Relaxed crystal structures

Zr2GeO6 (P42/nmc), relaxed in r2SCAN:
{"group": "P4_2/nmc", "origin": 2, "cell": {"a": 3.765, "c": 15.593}, "sites": [["Zr", "4d", 0.25, 0.25, 0.0825], ["Ge", "2a", 0.75, 0.25, 0.75], ["O", "4c", 0.75, 0.25, 0.032], ["O", "4c", 0.75, 0.25, 0.6318], ["O", "4d", 0.25, 0.25, 0.2218]]}

Zr2GeO6 (C2/c), relaxed in r2SCAN:
{"group": "C2/c", "cell": {"a": 15.584, "b": 10.479, "c": 5.014, "beta": 108.1}, "sites": [["Zr", "4e", 0, 0.8791, 0.75], ["Zr", "4e", 0, 0.3739, 0.75], ["Zr", "8f", 0.3283, 0.3769, 0.0599], ["Ge", "8f", 0.3375, 0.8744, 0.104], ["O", "8f", 0.4219, 0.9643, 0.3512], ["O", "8f", 0.2478, 0.9505, 0.8479], ["O", "8f", 0.3977, 0.7801, 0.9304], ["O", "8f", 0.2772, 0.798, 0.308], ["O", "8f", 0.089, 0.9733, 0.0876], ["O", "8f", 0.4373, 0.7155, 0.4893]]}

Zr2GeO6 (P21/c), relaxed in r2SCAN:
{"group": "P2_1/c", "cell": {"a": 14.828, "b": 10.519, "c": 4.984, "beta": 89.64}, "sites": [["Zr", "4e", 0.0842, 0.6302, 0.496], ["Zr", "4e", 0.0874, 0.1233, 0.5095], ["Zr", "4e", 0.2578, 0.6262, 0.0139], ["Zr", "4e", 0.417, 0.1263, 0.4979], ["Ge", "4e", 0.2521, 0.1252, -0.0024], ["Ge", "4e", 0.421, 0.6212, 0.509], ["O", "4e", 0.3395, 0.2044, 0.1729], ["O", "4e", 0.1653, 0.2104, 0.8359], ["O", "4e", 0.3103, 0.0474, 0.7305], ["O", "4e", 0.1899, 0.0323, 0.2301], ["O", "4e", 0.5075, 0.7068, 0.6732], ["O", "4e", 0.332, 0.7031, 0.3513], ["O", "4e", 0.4753, 0.5421, 0.2376], ["O", "4e", 0.3627, 0.5428, 0.7741], ["O", "4e", 0.1744, 0.72, 0.7428], ["O", "4e", 0.9952, 0.7283, 0.2605], ["O", "4e", 0.1494, 0.5387, 0.1976], ["O", "4e", 0.0144, 0.5232, 0.7595]]}

Zr2GeO6 (P21/c), relaxed in r2SCAN:
{"group": "P2_1/c", "cell": {"a": 7.78, "b": 10.606, "c": 5.012, "beta": 108.67}, "sites": [["Zr", "4e", -0.007, 0.6257, 0.7314], ["Zr", "4e", 0.6535, 0.131, 0.0654], ["Ge", "4e", 0.6746, 0.619, 0.0989], ["O", "4e", 0.8366, 0.714, 0.3444], ["O", "4e", 0.4988, 0.6995, 0.8421], ["O", "4e", 0.8139, 0.5308, 0.9457], ["O", "4e", 0.5457, 0.5457, 0.2932], ["O", "4e", 0.173, 0.718, 0.0789], ["O", "4e", 0.8589, 0.4587, 0.4889]]}

Zr2GeO6 (P-1), relaxed in r2SCAN:
{"group": "P-1", "cell": {"a": 14.355, "b": 6.332, "c": 4.983, "alpha": 67.48, "beta": 90.11, "gamma": 70.2}, "sites": [["Zr", "2i", 0.9581, 0.8469, 0.8282], ["Zr", "2i", 0.1279, 0.4839, 0.5193], ["Zr", "2i", 0.4595, 0.8321, 0.8308], ["Zr", "2i", 0.7857, 0.19, 0.142], ["Ge", "2i", 0.2931, 0.1532, 0.1713], ["Ge", "2i", 0.621, 0.5085, 0.4893], ["O", "2i", 0.4072, 0.0925, 0.378], ["O", "2i", 0.2335, 0.4389, 0.8714], ["O", "2i", 0.3257, 0.9357, 0.011], ["O", "2i", 0.199, 0.1555, 0.4002], ["O", "2i", 0.7374, 0.4464, 0.6813], ["O", "2i", 0.5608, 0.7908, 0.182], ["O", "2i", 0.6525, 0.2836, 0.34], ["O", "2i", 0.5402, 0.5093, 0.7599], ["O", "2i", 0.0805, 0.7797, 0.1021], ["O", "2i", 0.9025, 0.1487, 0.434], ["O", "2i", -0.0055, 0.565, 0.7067], ["O", "2i", 0.8648, 0.8553, 0.1282]]}

Zr2GeO6 (P-1), relaxed in r2SCAN:
{"group": "P-1", "cell": {"a": 9.457, "b": 6.358, "c": 7.024, "alpha": 89.96, "beta": 68.09, "gamma": 87}, "sites": [["Zr", "2i", 0.0052, 0.755, 0.8791], ["Zr", "2i", 0, 0.7389, 0.376], ["Zr", "2i", 0.3396, 0.4116, 0.7009], ["Zr", "2i", 0.6598, 0.099, 0.0457], ["Ge", "2i", 0.3279, 0.4122, 0.2059], ["Ge", "2i", 0.6673, 0.0828, 0.5397], ["O", "2i", 0.5262, 0.3861, 0.1495], ["O", "2i", 0.2426, 0.6674, 0.2115], ["O", "2i", 0.2534, 0.3298, 0.4643], ["O", "2i", 0.2926, 0.2714, 0.0086], ["O", "2i", 0.8706, 0.0549, 0.4676], ["O", "2i", 0.5747, 0.3357, 0.5406], ["O", "2i", 0.5819, 0.0105, 0.8021], ["O", "2i", 0.6452, 0.947, 0.3313], ["O", "2i", 0.2267, 0.6969, 0.8186], ["O", "2i", 0.9037, 0.0438, 0.8936], ["O", "2i", 0.9104, 0.6437, 0.1612], ["O", "2i", 0.9717, 0.608, 0.6535]]}

Zr2GeO6 (C2/c), relaxed in r2SCAN:
{"group": "I2/a", "cell": {"a": 5.001, "b": 31.35, "c": 4.949, "beta": 89.56}, "sites": [["Zr", "4e", 0.75, 0.9587, 0], ["Zr", "4e", 0.75, 0.1257, 0], ["Zr", "4e", 0.75, 0.4572, 0], ["Zr", "4e", 0.75, 0.7914, 0], ["Ge", "4e", 0.75, 0.2917, 0], ["Ge", "4e", 0.75, 0.6269, 0], ["O", "8f", 0.9212, 0.3193, 0.2635], ["O", "8f", 0.4847, 0.2639, 0.1681], ["O", "8f", 0.9242, 0.6541, 0.2614], ["O", "8f", 0.5234, 0.5958, 0.1949], ["O", "8f", 0.9929, 0.9906, 0.2556], ["O", "8f", 0.4501, 0.927, 0.1902]]}

Zr2GeO6 (P-1), relaxed in r2SCAN:
{"group": "P-1", "cell": {"a": 9.45, "b": 10.567, "c": 4.973, "alpha": 91.09, "beta": 75.75, "gamma": 56.04}, "sites": [["Zr", "2i", 0.8297, 0.2014, 0.1113], ["Zr", "2i", 0.8314, 0.7099, 0.0748], ["Zr", "2i", 0.4847, 0.3825, 0.7792], ["Zr", "2i", 0.1738, 0.0385, 0.4045], ["Ge", "2i", 0.5002, 0.8761, 0.7292], ["Ge", "2i", 0.1592, 0.5472, 0.4286], ["O", "2i", 0.6669, 0.8715, 0.8364], ["O", "2i", 0.3239, 0.0477, 0.6554], ["O", "2i", 0.6163, 0.7375, 0.4059], ["O", "2i", 0.3703, 0.8507, 0.0186], ["O", "2i", 0.3253, 0.5495, 0.5353], ["O", "2i", 0.9956, 0.7139, 0.3214], ["O", "2i", 0.2795, 0.4021, 0.1134], ["O", "2i", 0.0507, 0.5162, 0.7406], ["O", "2i", 0.0363, 0.1963, 0.1632], ["O", "2i", 0.647, 0.3862, 0.9874], ["O", "2i", 0.9815, 0.0393, 0.7496], ["O", "2i", 0.701, 0.1897, 0.4842]]}

Zr2GeO6 (C2/c), relaxed in r2SCAN+rVV10:
{"group": "C2/c", "cell": {"a": 15.557, "b": 10.443, "c": 5.004, "beta": 108.1}, "sites": [["Zr", "4e", 0, 0.8791, 0.75], ["Zr", "4e", 0, 0.374, 0.75], ["Zr", "8f", 0.3284, 0.3768, 0.0604], ["Ge", "8f", 0.3375, 0.8744, 0.1036], ["O", "8f", 0.4218, 0.9648, 0.351], ["O", "8f", 0.2477, 0.9508, 0.8474], ["O", "8f", 0.3977, 0.7794, 0.9304], ["O", "8f", 0.277, 0.7977, 0.3074], ["O", "8f", 0.0888, 0.9738, 0.088], ["O", "8f", 0.4373, 0.716, 0.4892]]}
